Relaxed structures: Fm-3m HfO2(111) on P63mc ZnO(0001)A

3 cells of HfO2(111) on 4 of ZnO(0001)A, with [11-2] along [11-20]; the film is strained by +4.8% and +4.8% in the plane and −4.9% along its normal. The learned potential PET-MAD placed the film on the substrate, for up to three pairs of terminations. DFT then relaxed up to 6 Å on each side of the interface, with the rest of the substrate held and the rest of the film rigid, and the same atoms of each slab alone.

The interface (21 Hf, 78 O and 36 Zn atoms), relaxed in r2SCAN+rVV10:
135
Lattice="6.4641 0 0 -3.232 5.5981 0 0 0 56" pbc="T T F"
O 1.612 0.902 7.182
O -0.032 3.749 7.187
O 3.259 3.75 7.185
Zn -1.618 4.667 7.691
Zn 0.236 2.005 7.763
Zn 2.99 2.005 7.76
Zn 1.613 4.393 7.753
O -0.012 1.861 9.703
O 3.242 1.861 9.699
O -1.617 4.666 9.74
O 1.615 4.678 9.696
Zn 1.615 0.912 10.339
Zn 4.846 0.931 10.342
Zn -0.019 3.743 10.338
Zn 3.249 3.742 10.337
O 1.616 0.933 12.308
O 4.848 0.933 12.308
O 0 3.732 12.308
O 3.232 3.732 12.308
Zn 0 1.866 12.934
Zn 3.232 1.866 12.934
Zn -1.616 4.665 12.934
Zn 1.616 4.665 12.934
O 0 1.866 14.909
O 3.232 1.866 14.909
O -1.616 4.665 14.909
O 1.616 4.665 14.909
Zn 1.616 0.933 15.535
Zn 4.848 0.933 15.535
Zn 0 3.732 15.535
Zn 3.232 3.732 15.535
O 1.616 0.933 17.51
O 4.848 0.933 17.51
O 0 3.732 17.51
O 3.232 3.732 17.51
Zn 0 1.866 18.136
Zn 3.232 1.866 18.136
Zn -1.616 4.665 18.136
Zn 1.616 4.665 18.136
O 0 1.866 20.111
O 3.232 1.866 20.111
O -1.616 4.665 20.111
O 1.616 4.665 20.111
Zn 1.616 0.933 20.737
Zn 4.848 0.933 20.737
Zn 0 3.732 20.737
Zn 3.232 3.732 20.737
O 1.616 0.933 22.712
O 4.848 0.933 22.712
O 0 3.732 22.712
O 3.232 3.732 22.712
Zn 0 1.866 23.338
Zn 3.232 1.866 23.338
Zn -1.616 4.665 23.338
Zn 1.616 4.665 23.338
O -0.077 1.864 25.296
O 3.258 1.878 25.321
O -1.599 4.639 25.27
O 1.66 4.692 25.324
Zn 1.588 0.937 25.766
Zn 0.035 3.737 25.899
Zn 3.264 3.748 25.983
Zn 4.823 0.919 26.09
O 1.499 0.906 27.673
O 0.075 3.771 27.837
O 3.373 3.755 27.967
O 4.752 0.927 28.15
Zn -1.463 4.764 28.44
Zn -0.02 1.902 28.51
Zn 3.004 1.871 28.468
Zn 1.699 4.501 28.742
O 1.492 2.488 29.741
O -0.797 5.372 30.282
O 2.387 4.929 30.678
O -1.177 2.358 30.929
Hf 4.14 0.564 31.35
Hf -2.146 4.269 31.505
Hf 0.903 2.488 31.585
O 2.98 2.433 32.045
O 0.707 0.587 32.276
O 0.124 4.31 32.296
O 4.545 0.796 33.333
O -2.16 4.1 33.575
O 1.112 2.443 33.866
Hf 3.254 2.347 34.208
Hf 0.046 0.547 34.273
Hf -0.01 4.14 34.369
O 2.293 0.459 34.882
O 2.142 4.432 34.924
O -1.06 2.385 34.994
O 0.056 0.541 36.42
O 3.288 2.407 36.42
O 0.056 4.273 36.42
Hf 2.213 0.542 37.065
Hf -1.019 2.408 37.065
Hf 2.213 4.274 37.065
O 4.366 0.54 37.71
O 1.134 2.406 37.71
O -2.098 4.272 37.71
O 2.211 0.541 39.186
O -1.021 2.407 39.186
O 2.211 4.273 39.186
Hf 4.367 0.542 39.831
Hf 1.135 2.408 39.831
Hf -2.097 4.274 39.831
O 0.057 0.54 40.476
O 3.289 2.406 40.476
O 0.057 4.272 40.476
O 4.366 0.541 41.952
O 1.134 2.407 41.952
O -2.098 4.273 41.952
Hf 0.058 0.542 42.597
Hf 3.29 2.408 42.597
Hf 0.058 4.274 42.597
O 2.211 0.54 43.242
O -1.021 2.406 43.242
O 2.211 4.272 43.242
O 0.057 0.539 44.732
O 3.289 2.405 44.732
O 0.057 4.271 44.732
Hf 2.203 0.541 45.38
Hf -1.029 2.407 45.38
Hf 2.203 4.273 45.38
O 4.368 0.538 46.049
O 1.136 2.405 46.049
O -2.097 4.271 46.049
O 2.212 0.54 47.452
O -1.02 2.406 47.452
O 2.212 4.272 47.452
Hf 4.362 0.532 48.112
Hf 1.13 2.398 48.112
Hf -2.102 4.264 48.112
O 0.059 0.542 48.811
O 3.291 2.408 48.811
O 0.059 4.274 48.811

The strained slab of Fm-3m HfO2(111) alone (21 Hf and 42 O atoms), relaxed in r2SCAN+rVV10:
63
Lattice="6.4641 0 0 -3.232 5.5981 0 0 0 32" pbc="T T F"
O 1.571 4.237 6.796
O -0.999 2.324 7.349
O 2.261 0.582 7.355
Hf 4.401 0.37 7.778
Hf 1.159 2.491 7.805
Hf -1.855 4.255 8.095
O 6.373 0.106 8.5
O 3.137 2.85 8.544
O 0.125 4.224 8.741
O 4.344 0.73 9.864
O 1.148 2.115 9.86
O -2.027 4.317 10.141
Hf -0.079 0.562 10.58
Hf 3.186 2.396 10.603
Hf -0.012 4.337 10.793
O -0.941 2.417 11.337
O 2.118 4.259 11.252
O 2.344 0.554 11.382
O 0.062 0.545 12.816
O 3.294 2.412 12.816
O 0.062 4.277 12.816
Hf 2.218 0.546 13.461
Hf -1.014 2.413 13.461
Hf 2.218 4.279 13.461
O 4.372 0.545 14.107
O 1.139 2.411 14.107
O -2.093 4.277 14.107
O 2.217 0.545 15.582
O -1.016 2.412 15.582
O 2.217 4.277 15.582
Hf 4.373 0.546 16.227
Hf 1.141 2.413 16.227
Hf -2.091 4.279 16.227
O 0.062 0.545 16.873
O 3.294 2.411 16.873
O 0.062 4.277 16.873
O 4.371 0.545 18.348
O 1.139 2.412 18.348
O -2.093 4.277 18.348
Hf 0.063 0.546 18.993
Hf 3.295 2.413 18.993
Hf 0.063 4.279 18.993
O 2.217 0.545 19.639
O -1.015 2.411 19.639
O 2.217 4.277 19.639
O 0.063 0.543 21.129
O 3.295 2.409 21.129
O 0.063 4.275 21.129
Hf 2.208 0.545 21.777
Hf -1.024 2.411 21.777
Hf 2.208 4.277 21.777
O 4.373 0.543 22.445
O 1.141 2.409 22.445
O -2.091 4.275 22.445
O 2.218 0.544 23.849
O -1.014 2.41 23.849
O 2.218 4.276 23.849
Hf 4.367 0.536 24.509
Hf 1.135 2.402 24.509
Hf -2.097 4.268 24.509
O 0.065 0.546 25.208
O 3.297 2.412 25.208
O 0.065 4.278 25.208

The interface (21 Hf, 78 O and 36 Zn atoms), relaxed in r2SCAN+rVV10:
135
Lattice="6.4641 0 0 -3.232 5.5981 0 0 0 56" pbc="T T F"
Zn -1.612 2.805 7.125
O 1.618 0.936 8.041
O 4.848 1.049 7.958
O -0.094 3.686 7.96
O 3.323 3.683 7.962
Zn 1.617 4.669 8.363
Zn 0.112 1.801 8.734
Zn 3.119 1.805 8.732
Zn -1.618 4.797 8.737
O 1.617 4.664 10.437
O -0.005 1.868 10.678
O 3.227 1.868 10.679
O -1.617 4.663 10.68
Zn 4.846 0.889 11.227
Zn 0.038 3.752 11.229
Zn 3.193 3.752 11.229
Zn 1.614 0.933 11.271
O 1.616 0.933 13.214
O 4.848 0.933 13.214
O 0 3.732 13.214
O 3.232 3.732 13.214
Zn 0 1.866 13.839
Zn 3.232 1.866 13.839
Zn -1.616 4.665 13.839
Zn 1.616 4.665 13.839
O 0 1.866 15.815
O 3.232 1.866 15.815
O -1.616 4.665 15.815
O 1.616 4.665 15.815
Zn 1.616 0.933 16.44
Zn 4.848 0.933 16.44
Zn 0 3.732 16.44
Zn 3.232 3.732 16.44
O 1.616 0.933 18.416
O 4.848 0.933 18.416
O 0 3.732 18.416
O 3.232 3.732 18.416
Zn 0 1.866 19.041
Zn 3.232 1.866 19.041
Zn -1.616 4.665 19.041
Zn 1.616 4.665 19.041
O 0 1.866 21.016
O 3.232 1.866 21.016
O -1.616 4.665 21.016
O 1.616 4.665 21.016
Zn 1.616 0.933 21.642
Zn 4.848 0.933 21.642
Zn 0 3.732 21.642
Zn 3.232 3.732 21.642
O 1.616 0.933 23.617
O 4.848 0.933 23.617
O 0 3.732 23.617
O 3.232 3.732 23.617
Zn 0 1.866 24.243
Zn 3.232 1.866 24.243
Zn -1.616 4.665 24.243
Zn 1.616 4.665 24.243
O 3.35 1.773 26.211
O 0.016 1.994 26.193
O -1.787 4.605 26.191
O 1.646 4.682 26.232
Zn 1.619 0.924 26.585
Zn -0.057 3.909 26.834
Zn 5.034 0.904 26.995
Zn 3.089 3.567 26.96
O 1.589 0.948 28.504
O -0.24 4.191 28.763
O 5.288 1.071 28.991
Zn 0.356 2.382 28.987
O 3.022 3.267 28.995
Zn -2.112 4.72 28.957
Zn 3.395 1.206 29.08
O -2.677 5.007 30.811
O 0.81 2.481 30.87
O 3.432 1.249 31.117
Hf 2.677 3.228 31.213
Hf -0.649 1.133 31.567
Hf -0.738 5.076 31.805
O 1.481 4.802 32.015
O -1.452 3.136 32.151
O 1.153 0.766 32.614
O 2.663 3.022 33.43
O 5.372 1.08 33.604
O -0.425 4.974 33.822
Hf 1.658 4.714 34.226
Hf 4.732 2.951 34.323
Hf 1.66 1.197 34.469
O 0.477 2.911 34.94
O -2.784 4.879 34.975
O 3.552 1.429 35.135
O 1.523 1.15 36.505
O -1.709 3.016 36.505
O 1.523 4.882 36.505
Hf 3.679 1.151 37.15
Hf 0.447 3.017 37.15
Hf -2.785 4.883 37.15
O -0.632 1.149 37.796
O 2.6 3.015 37.796
O -0.632 4.881 37.796
O 3.677 1.15 39.271
O 0.445 3.016 39.271
O -2.787 4.882 39.271
Hf -0.63 1.151 39.916
Hf 2.602 3.017 39.916
Hf -0.63 4.883 39.916
O 1.523 1.149 40.562
O -1.709 3.015 40.562
O 1.523 4.881 40.562
O -0.632 1.15 42.037
O 2.6 3.016 42.037
O -0.632 4.882 42.037
Hf 1.524 1.151 42.682
Hf -1.708 3.017 42.682
Hf 1.524 4.883 42.682
O 3.678 1.149 43.328
O 0.446 3.015 43.328
O -2.786 4.881 43.328
O 1.524 1.147 44.818
O -1.708 3.013 44.818
O 1.524 4.879 44.818
Hf 3.669 1.149 45.466
Hf 0.437 3.015 45.466
Hf -2.795 4.881 45.466
O -0.63 1.147 46.134
O 2.602 3.013 46.134
O -0.63 4.879 46.134
O 3.679 1.148 47.538
O 0.447 3.014 47.538
O -2.785 4.88 47.538
Hf -0.636 1.14 48.198
Hf 2.596 3.006 48.198
Hf -0.636 4.872 48.198
O 1.526 1.15 48.897
O -1.706 3.016 48.897
O 1.525 4.882 48.897
